Relaxed surfaces of PdAl2O4 (I-42d)

Miller indices refer to the conventional cell with roughly a = 13.1 Å, c = 6.4 Å. A slab's termination, or an adsorbate's site, needn't be the most stable one. Unless it was free, the lattice is the bulk crystal's, which may come from another functional.

A (211) slab (36 Al, 72 O and 18 Pd atoms), relaxed in r2SCAN with the first 42 atoms held:
126
Lattice="9.7999 0 0 -3.1475 12.9763 0 0 0 26.7297" pbc="T T F"
Pd -0.149 1.4 11.465
O 5.07 5.986 11.873
Pd 0.673 10.756 12.189
O 6.586 2.805 12.278
O 7.955 5.605 12.345
O 1.895 7.512 12.287
O 6.688 8.205 12.336
O 4.104 1.178 12.444
Pd 0 6.609 12.367
O -0.425 3.14 12.52
Pd 3.702 4.621 12.549
O 6.915 10.996 12.605
O 1.219 0.699 12.816
Al 6.514 6.523 12.768
Al 7.834 3.916 12.868
O 2.361 3.283 13.211
Pd 5.573 9.658 13.268
Pd 5.949 1.182 13.449
Al 2.663 1.584 13.37
O 2.015 10.069 13.515
Al -2 12.086 13.62
Al 0.745 3.671 13.702
Al 2.443 8.401 13.705
O -0.329 11.603 13.769
O 4.206 8.293 13.943
O 0.637 5.408 13.969
O 4.571 11.222 14.143
O 7.844 1.085 14.35
O 3.425 5.644 14.308
O 6.211 6.332 14.464
O 7.717 3.962 14.623
Al 2.9 11.064 14.623
O 2.115 12.636 14.723
Al 4.596 6.816 14.861
O 2.837 1.121 15.044
Al 1.885 5.977 15.09
Al 0.392 12.485 15.111
Al 5.292 12.547 15.05
O 0.355 2.726 15.162
O 1.768 7.731 15.169
O -2.785 12.156 15.194
Al 8.392 2.485 15.265
O 8.539 3.688 7.836
O 6.054 10.929 7.876
O 0.29 1.316 7.985
Pd -1.921 10.124 7.97
O -1.587 12.081 8.17
O 7.897 0.399 8.266
O 3.033 3.955 8.327
Al 8.576 2.068 8.447
Pd 1.757 2.531 8.368
O 0.03 9.309 8.388
O 3.231 10.561 8.418
Al 6.441 12.625 8.453
O -0.112 6.08 8.578
Pd 2.166 5.746 8.8
Pd 2.997 12.605 8.842
Pd 7.886 5.152 8.88
O 1.126 11.933 8.879
Al 1.51 10.23 8.951
O 4.14 5.975 9.183
Al 0.102 7.698 9.177
Pd 4.984 9.916 9.211
Al 4.478 4.274 9.349
O 6.225 3.987 9.418
O 1.846 7.649 9.352
Al -0.423 12.483 9.408
O 2.735 1.228 9.746
O 6.745 6.934 9.826
O 5.582 1.36 9.959
O 6.866 9.729 10.122
O 8.351 2.254 10.193
Al 5.046 6.911 10.329
O 6.598 12.668 10.279
Al 6.679 2.623 10.499
O 4.211 8.454 10.565
O 1.708 9.9 10.697
Al 4.061 1.74 10.767
O -0.615 7.858 10.816
Al 7.475 8.219 10.766
Al 2.481 8.337 10.83
O 4.019 3.498 10.871
Al -2.488 11.229 10.938
O -0.736 11.488 10.867
Pd 7.511 5.593 15.846
Pd 1.847 2.165 16.445
O 2.89 10.414 16.37
O 4.386 7.119 16.544
Pd -2.23 10.808 16.584
O 1.837 5.347 16.713
O 5.847 9.648 16.73
O -0.187 11.875 16.747
O 4.67 12.428 16.685
Pd 1.517 8.857 16.825
O 8.177 2.192 16.969
O 7.24 7.268 16.967
Al 4.585 10.739 17.178
O -0.97 4.887 17.273
O 0.16 7.548 17.439
Al 5.672 7.954 17.371
Pd 6.777 0.964 17.633
O 3.465 1.814 17.592
Al 0.475 5.861 17.701
Pd 3.902 5.62 17.902
Al -0.755 3.275 18.04
Al 3.532 0.156 18.07
O 0.973 2.904 18.113
Al 4.38 3.179 18.146
Al -1.395 7.932 18.117
O -1.646 9.681 18.128
O 2.097 12.726 18.206
Al 2.471 11.03 18.351
O 1.128 9.965 18.512
Al -0.397 10.801 18.479
O 5.919 2.597 18.669
O 4.04 10.618 18.784
O 5.296 7.38 18.986
Al 1.781 4.064 19.113
O 3.468 4.031 19.342
O 0.857 5.425 19.329
O -0.422 12.279 19.313
O 8.486 3.119 19.655
O -1.741 7.288 19.667
Al 6.89 3.559 19.77
Al 6.545 6.569 19.82
O 6.258 4.987 20.369

A (100) slab (24 Al, 48 O and 12 Pd atoms), relaxed in r2SCAN:
84
Lattice="6.413 0 0 0 13.0963 0 0 0 29.1837" pbc="T T F"
O 4.3 2.171 7.439
Al 2.831 2.826 8.111
Pd 3.73 0.341 8.205
O 3.141 11.686 8.688
O 1.276 2.459 8.782
O 5.586 9.882 8.942
Pd 5.371 3.023 9.085
O 3.587 4.021 9.091
Al 4.378 10.896 9.565
O 3.334 1.061 10.065
O 1.249 5.448 10.107
Al 1.804 1.89 10.39
Al 2.683 4.648 10.495
Al 5.925 9.214 10.457
O 5.17 12.072 10.674
O 5.806 7.528 10.76
O 5.641 3.308 11.144
O 0.672 0.902 11.212
O 4.152 9.675 11.164
Al 0.668 6.465 11.331
Pd 3.87 7.567 11.319
Pd 0.713 11.993 11.334
Al 3.956 0.037 11.373
O 3.849 5.581 11.39
O 2.341 3.185 11.459
O 0.694 9.972 11.503
O 1.945 7.525 11.922
O 2.706 12.034 11.934
Al 6.037 1.908 12.175
Al 5.047 4.629 12.198
Al 3.584 10.661 12.595
O 4.703 0.894 12.707
O 6.36 5.653 12.757
Al 1.302 8.888 12.764
Pd 2.349 3.211 13.513
O 0.42 2.607 13.561
O 4.321 3.824 13.576
O 2.529 9.735 13.637
O 4.916 11.157 13.645
O 6.329 8.405 13.724
Al 5.617 9.804 14.544
Al 5.606 3.256 14.639
Pd 6.368 6.52 14.618
Pd 4.855 13.068 14.566
O 4.894 1.857 15.459
O 2.28 3.187 15.547
O 6.306 4.609 15.539
O 4.389 9.155 15.623
O 0.489 10.372 15.608
Pd 2.461 9.759 15.671
Al 3.508 2.34 16.42
O 4.863 12.202 16.427
O 0.106 7.443 16.477
Al 1.226 4.112 16.589
Al 5.186 8.456 17.009
Al 6.175 11.177 16.986
O 2.865 0.977 17.262
O 2.104 5.486 17.25
O 4.115 3.424 17.681
O 2.469 9.733 17.725
Pd 4.096 5.445 17.85
Al 0.853 6.585 17.811
O 0.96 12.129 17.794
Pd 0.94 1.019 17.865
Al 4.141 13.014 17.853
O 0.658 3.127 18.02
O 4.137 7.45 17.971
O 5.582 9.856 18.039
O 5.416 0.98 18.424
O 6.053 5.524 18.509
Al 5.297 2.666 18.727
Al 2.127 11.196 18.688
Al 3.006 8.438 18.793
O 1.476 7.609 19.119
O 3.56 11.996 19.077
Al 0.432 4.348 19.618
Pd 5.851 9.571 20.099
O 1.223 10.569 20.093
O 5.636 3.334 20.242
O 3.533 9.007 20.402
O 1.669 5.138 20.495
Pd 1.079 6.889 20.979
Al 1.978 9.374 21.073
O 0.51 8.719 21.744

A (211) slab (36 Al, 72 O and 18 Pd atoms), relaxed in r2SCAN with the first 44 atoms held:
126
Lattice="9.7999 0 0 -3.1475 12.9763 0 0 0 26.9377" pbc="T T F"
O 4.02 1.499 11.148
Pd -0.376 6.27 11.465
O 6.906 1.118 11.62
Pd 8.751 2.123 11.643
O 0.846 3.025 11.563
O 5.639 3.719 11.612
O 2.39 11.295 11.553
O -0.092 9.668 11.72
Pd 2.653 0.135 11.824
O 5.178 11.63 11.796
O 5.865 6.51 11.88
Al 5.465 2.037 12.044
O 6.822 9.189 12.092
Al 3.637 12.406 12.143
Pd 4.524 5.171 12.543
O -1.836 11.773 12.487
Al -1.534 10.074 12.646
Pd 1.752 9.672 12.724
O 0.966 5.583 12.79
Al 6.751 7.599 12.896
Al 1.394 3.914 12.98
O -1.378 7.117 13.045
Al 6.348 12.161 12.977
O 9.388 0.922 13.244
O 3.157 3.807 13.219
O 3.522 6.736 13.419
O 2.376 1.158 13.584
O 3.647 9.575 13.626
O 5.162 1.846 13.739
Al 1.851 6.577 13.899
O 3.52 12.452 13.899
O 1.065 8.15 13.998
Al 3.547 2.329 14.136
Al 4.243 8.06 14.326
O -1.359 9.611 14.32
Al 0.836 1.491 14.366
O 0.719 3.245 14.445
Al -0.657 7.999 14.386
O 5.958 11.216 14.438
O 5.965 7.67 14.47
Al 4.195 10.976 14.541
Pd 6.504 1.159 15.065
O 1.922 5.745 15.473
Pd -2.474 10.515 15.789
O 4.258 12.376 6.955
O 5.608 9.764 7.2
O 6.955 7.383 7.646
Pd -2.478 10.9 7.593
O -1.185 12.302 7.562
O -0.991 4.661 7.694
O 1.992 5.869 7.724
O 3.92 7.392 7.811
Al 5.479 8.172 7.911
Al 4.753 11.075 7.882
O 8.586 1.51 7.969
Pd 1.042 1.092 8.15
O 0.008 7.434 8.055
Pd 6.747 0.744 8.152
Al 0.25 5.693 8.236
Pd 1.959 7.795 8.193
O 3.021 1.375 8.482
Al 8.82 3.158 8.504
Al -1.553 7.912 8.614
Al 0.237 12.66 8.616
Pd 3.717 5.569 8.656
O 1.988 12.432 8.681
O 0.751 2.929 8.758
O -1.488 9.655 8.983
O 5.653 2.447 9.097
O 1.406 9.72 9.271
O 5.677 5.324 9.374
O 4.109 10.692 9.427
Al 3.965 2.351 9.573
O 5.573 8.271 9.703
O 3.149 3.9 9.767
Al 2.428 11.058 9.763
Al 6.345 3.809 9.98
O 0.624 5.38 9.973
Al -0.144 10.135 10.019
O 8.056 3.362 10.122
Al 1.417 3.819 10.091
O -0.189 11.906 10.148
Al 6.286 6.74 10.192
O 8.041 6.988 10.156
Pd 5.426 9.912 10.777
O 3.388 2.71 15.812
Pd 6.577 6.321 15.816
O 4.777 5.351 15.883
O 3.549 7.999 15.947
O 1.008 0.95 16.017
O -1.171 7.197 15.994
Pd 0.636 4.271 16.146
O 3.736 10.832 16.247
O 7.935 0.488 16.404
O 6.102 2.675 16.437
Al 3.382 6.312 16.361
Al 4.633 3.7 16.473
O -0.687 2.945 16.86
Pd 2.848 1.051 16.951
Pd 2.457 9.432 16.967
O -0.95 9.963 16.981
Al 9.439 1.224 17.098
O 7.225 5.023 17.236
Al 4.738 11.897 17.288
Al 7.509 3.288 17.377
Al -0.7 8.353 17.379
O 6.368 11.288 17.382
Al -1.227 5.987 17.611
O 1.062 8.107 17.614
O 0.337 5.273 17.908
O -0.88 12.577 18.018
O 3.097 6.202 18.094
O 4.644 0.747 18.193
O 4.374 3.577 18.216
Al 1.453 6.543 18.195
O 1.35 10.755 18.209
Al -0.397 10.942 18.337
Al 5.462 2.238 18.433
Al 2.241 12.192 18.425
O -1.284 7.339 18.631
O 9.579 0.62 18.69
Al -2.505 12.122 18.71
O 3.854 12.045 18.755
O 7.008 2.708 18.922
Pd 4.947 5.425 19.034
O -1.607 10.888 19.573

A (411) slab (48 Al, 96 O and 24 Pd atoms), relaxed in r2SCAN with the first 66 atoms held:
168
Lattice="13.3526 0 0 1.8024 14.4703 0 0 0 25.4946" pbc="T T F"
O 7 10.505 10.64
Pd 6.016 3.126 10.677
O 9.471 9.111 10.734
O 3.484 6.987 10.789
Al 8.012 0.499 10.945
Pd 10.382 5.82 10.917
Al 2.747 3.565 10.972
O 4.341 4.277 10.981
O 9.725 0.124 11.1
O 5.012 1.399 11.122
Al 7.758 9.026 11.131
O 11.22 11.493 11.056
Al 7.113 6.19 11.295
Pd 14.661 11.213 11.387
Pd 11.043 1.709 11.507
Al 3.23 8.527 11.605
O 6.843 13.131 11.634
O 2.621 0.072 11.656
O 12.47 3.212 11.847
Al 11.787 12.992 11.81
Al 4.269 5.805 11.85
Al 5.111 12.937 11.877
O 8.708 6.327 11.994
O 4.758 9.363 11.984
O 13.519 12.789 12.044
Pd 10.789 9.798 12.219
Al 5.532 0.188 12.322
O 7.254 0.283 12.488
O 5.881 6.046 12.544
O 2.566 2.873 12.605
O 11.366 5.697 12.662
O 7.518 8.72 12.833
Pd 1.562 1.146 13.05
O 2.38 8.238 13.087
Al 12.217 4.292 13.214
O 3.152 5.535 13.183
O 2.312 11.088 13.166
Al 8.635 7.459 13.339
O 11.473 0.871 13.385
O 11.1 13.065 13.429
Al 14.01 13.742 13.423
Pd 1.395 6.544 13.523
O 10.248 8.185 13.45
O 2.38 13.922 13.486
O 12.216 10.405 13.636
O 4.851 12.528 13.581
Al 3.392 3.916 13.791
Al 11.48 6.982 13.819
O 13.074 7.694 13.827
Pd 5.762 9.238 13.763
O 4.797 0.441 13.902
O 5.105 3.542 13.946
O 13.744 4.816 13.968
Al 3.138 12.444 13.977
Al 2.493 9.608 14.141
Pd 8.238 0.161 14.233
Pd 6.422 5.126 14.354
O 0.42 2.078 14.481
O 11.354 3.49 14.502
Al 11.963 11.944 14.451
Al 5.365 1.94 14.657
Al 12.041 1.885 14.723
O 7.85 6.629 14.694
Al 13.002 9.223 14.696
O 4.088 9.745 14.84
O 13.49 12.78 14.83
O 2.87 1.527 6.808
O 11.016 1.69 7.205
O 11.775 4.208 7.401
Al 4.162 0.859 7.648
O 5.777 1.286 7.573
O 14.369 13.698 7.72
O 7.564 6.354 7.754
O 11.09 7.093 7.802
Pd 12.489 14.266 7.776
O 8.591 0.524 8.027
O 8.192 3.185 7.974
Pd 1.559 2.12 8.088
O 13.688 6.375 8.113
Al 9.304 7.107 8.103
O 8.825 8.733 8.137
Al 9.607 2.083 8.246
Al 12.025 5.66 8.234
O 2.832 11.204 8.158
Al 11.937 2.762 8.283
Pd 12.858 8.14 8.303
Al 7.171 1.706 8.394
Pd 6.175 7.752 8.489
O 1.718 8.374 8.459
Al 14.874 12.293 8.499
O 11.67 12.568 8.461
Al 10.037 13.115 8.615
Al 7.947 4.852 8.696
Pd 4.181 12.717 8.687
O 11.543 9.76 8.818
O 9.252 11.512 8.797
Al 2.908 9.575 8.912
O 5.539 14.282 8.974
O 4.702 9.257 9.11
Al 9.779 9.793 9.058
O 13.375 2.719 9.247
O 9.419 5.68 9.188
Pd 1.764 6.596 9.483
Al 12.115 11.217 9.512
O 10.649 2.479 9.609
O 13.832 11.424 9.576
O 2.772 2.299 9.728
O 9.059 13.812 9.868
O 12.054 5.249 9.969
O 7.547 1.957 10.119
O 6.974 4.815 10.164
Pd 7.981 12.191 10.264
Al 3.502 0.854 10.377
Al 13.213 4.018 10.45
O 6.888 7.672 10.366
Al 5.25 10.247 10.513
O 1.477 4.715 10.572
O 2.479 9.766 10.629
O 4.553 11.867 10.602
Pd 6.117 13.216 15.097
O 7.02 1.517 15.154
Al 0.909 3.605 15.167
O 2.652 3.743 15.357
O 1.252 9.507 15.354
O 11.182 6.333 15.582
O 6.634 9.17 15.598
O 2.881 12.243 15.7
Pd 10.384 4.369 16.01
O 8.634 11.184 16.043
O 10.961 14.449 15.973
O 7.042 4.064 16.068
Al 7.462 7.757 16.069
O 12.02 8.854 16.09
O 11.352 11.614 16.051
Pd 10.212 9.962 16.215
Al 3.958 10.927 16.226
O 5.568 11.63 16.165
O 4.645 1.81 16.271
O 11.925 1.515 16.376
Al 7.819 2.487 16.433
Al 6.974 10.619 16.517
O 9.554 2.569 16.605
O 9.1 8.215 16.57
Pd 14.548 13.263 16.572
O 7.451 13.616 16.726
Al 10.365 0.945 16.834
O 13.742 3.855 16.829
Al 12.448 7.317 16.82
Al 5.922 0.813 16.974
O 14.105 6.794 16.959
Pd 2.037 8.578 17.046
Pd 3.658 3.398 17.089
Al 7.533 5.324 17.1
Al 10.062 6.882 17.146
Al 11.194 13.019 17.112
O 6.732 6.763 17.272
Pd 0.374 1.59 17.408
Al 1.312 5.215 17.384
O 9.225 5.352 17.389
O 3.231 9.969 17.485
Al 8.422 12.269 17.546
O 12.693 13.876 17.608
O 7.048 1.775 17.807
O 2.212 14.242 17.808
O 2.855 4.901 17.992
O 11.421 7.053 18.14
O 7.324 11.066 18.155
O 9.87 12.893 18.161

A (321) slab (48 Al, 96 O and 24 Pd atoms), relaxed in r2SCAN with the first 68 atoms held:
168
Lattice="9.7999 0 0 4.5541 17.7561 0 0 0 27.7396" pbc="T T F"
Al 6.751 8.202 11.365
Pd 8.751 2.585 11.484
Pd 4.524 5.762 11.614
O 8.422 7.771 11.627
O 3.647 10.296 11.591
O 6.906 1.606 11.706
O 10.765 6.221 11.754
Al 5.465 2.599 11.893
Pd 13.156 15.069 11.877
O 5.958 12.086 11.979
Pd 2.653 0.702 12.143
O 3.522 7.492 12.083
Al 4.195 11.877 12.138
Al 1.394 4.649 12.344
O 10.865 9.005 12.3
O 8.44 10.5 12.256
O 10.091 16.63 12.323
O 12.88 17.015 12.476
Al 6.785 0.096 12.625
O 3.157 4.603 12.602
Al 11.651 7.455 12.587
Al 4.243 8.998 12.64
Al 9.143 8.953 12.713
O 5.965 8.654 12.874
O 7.609 15.093 12.881
O 5.866 17.321 13.112
O 9.388 1.811 13.329
O 4.724 14.719 13.359
Al 9.496 0.061 13.493
Pd 7.326 11.735 13.461
O 2.376 2.122 13.601
O 5.162 2.828 13.584
Al 6.168 15.712 13.68
O 3.767 12.069 13.806
Al 3.547 3.393 13.852
O 10.519 4.356 13.927
Pd 9.454 15.341 13.854
O 3.541 9.297 14.225
O 6.668 0.568 14.316
Al 0.836 2.636 14.279
O 1.922 7.031 14.316
O 8.547 8.612 14.346
Al 4.652 13.373 14.525
Pd 6.652 7.756 14.644
Pd 12.226 10.932 14.775
O 6.324 12.941 14.788
O 11.349 15.467 14.752
O 4.808 6.776 14.867
O 8.667 11.391 14.914
Pd 6.504 2.484 15.037
Al 3.366 7.77 15.054
O 13.66 17.256 15.14
O 11.224 12.663 15.243
Pd 10.354 5.872 15.304
Al 11.897 17.048 15.298
O 6.342 15.671 15.417
O 3.439 4.045 15.484
Al 9.095 9.819 15.505
O 8.767 14.175 15.461
O 6.227 4.429 15.637
Al 9.552 12.626 15.747
Al 4.686 5.266 15.785
O 10.858 9.773 15.763
Al 11.945 14.168 15.8
Al 7.045 14.123 15.874
O 0.957 2.507 16.041
O 3.867 13.824 16.035
O 9.013 4.736 16.273
O 11.917 16.237 7.775
O 8.652 0.89 8.013
Pd 1.12 0.865 8.247
O 6.528 16.782 8.212
O 10.432 2.892 8.334
Pd 6.778 0.164 8.469
O 5.783 5.292 8.488
O 3.847 14.029 8.53
O 3.061 1.228 8.594
O 4.771 7.788 8.609
Pd 5.274 15.362 8.596
Al 8.826 2.426 8.67
Al 12.121 14.867 8.811
O 5.629 2.405 8.942
Pd 3.783 5.968 8.937
Al 6.311 6.892 9.002
O 8.043 7.057 8.955
O 11.447 13.218 9.042
O 10.752 5.757 9.093
O 2.888 10.705 9.068
Pd 4.792 9.819 9.23
Al 7.948 17.363 9.155
O 3.084 4.007 9.291
O 9.674 17.043 9.285
Al 3.942 2.461 9.45
Al 1.323 4.09 9.437
O 5.043 11.803 9.361
Al 3.327 12.489 9.381
Al 6.308 3.931 9.47
O 8.021 3.498 9.733
Pd 9.668 12.705 9.742
O 9.878 10.63 9.78
O 7.799 12.111 9.966
O 6.786 9.454 10.113
Pd 9.475 6.687 10.216
O 6.237 14.439 10.223
Al 6.208 12.677 10.323
O 9.093 14.631 10.448
O 11.855 15.544 10.426
Al 8.21 10.499 10.469
Pd 11.636 10.138 10.629
Al 10.185 15.99 10.653
O 5.977 6.791 10.759
O 7.486 16.936 10.801
O 10.564 3.542 11.098
O 5.628 4.142 11.092
O 3.501 13.117 11.125
Al 7.555 15.195 11.116
O 4.018 1.88 11.163
O 7.261 6.928 16.395
O 7.94 2.105 16.479
Pd 5.229 16.859 16.617
Al 7.39 5.188 16.691
O 10.138 7.265 16.752
O 3.091 8.161 16.756
Al 9.322 3.172 16.889
Al 11.214 8.605 17.028
O 8.397 9.39 17.047
O 11.589 17.225 16.998
Pd 2.825 2.907 17.121
Al 8.551 7.661 17.372
O 4.347 5.722 17.462
O 9.309 12.243 17.518
O 6.652 13.78 17.53
O 11.414 14.471 17.49
Al 7.854 0.833 17.733
Al 2.999 0.221 17.943
Pd 10.225 16.115 17.918
Pd 4.994 12.591 17.971
O 6.652 16.549 18.035
O 9.513 0.257 18.06
O 4.676 0.249 18.178
O 6.954 4.652 18.257
Pd 4.213 7.516 18.287
Pd 8.09 10.79 18.435
O 3.079 11.852 18.408
O 9.607 3.021 18.584
O 4.556 3.272 18.631
O 11.063 9.387 18.556
Al 11.943 13.279 18.646
Al 0.585 1.577 18.742
O 2.286 1.557 18.745
Al 5.426 1.785 18.672
Al 5.349 4.93 18.695
Al 2.647 10.25 18.847
O 8.823 14.923 18.818
Al 7.044 14.987 18.756
O 8.288 7.166 18.979
O 6.988 1.396 19.102
Al 9.265 13.203 19.06
O 4.068 9.388 19.266
O 6.771 9.399 19.441
Al 6.768 7.65 19.453
Al 5.415 10.474 19.576
O 5.414 6.549 19.661
O 7.93 12.308 19.801
O 10.797 13.093 19.846
O 6.296 14.542 20.234
Al 6.297 12.842 20.251
O 5.389 11.551 20.907
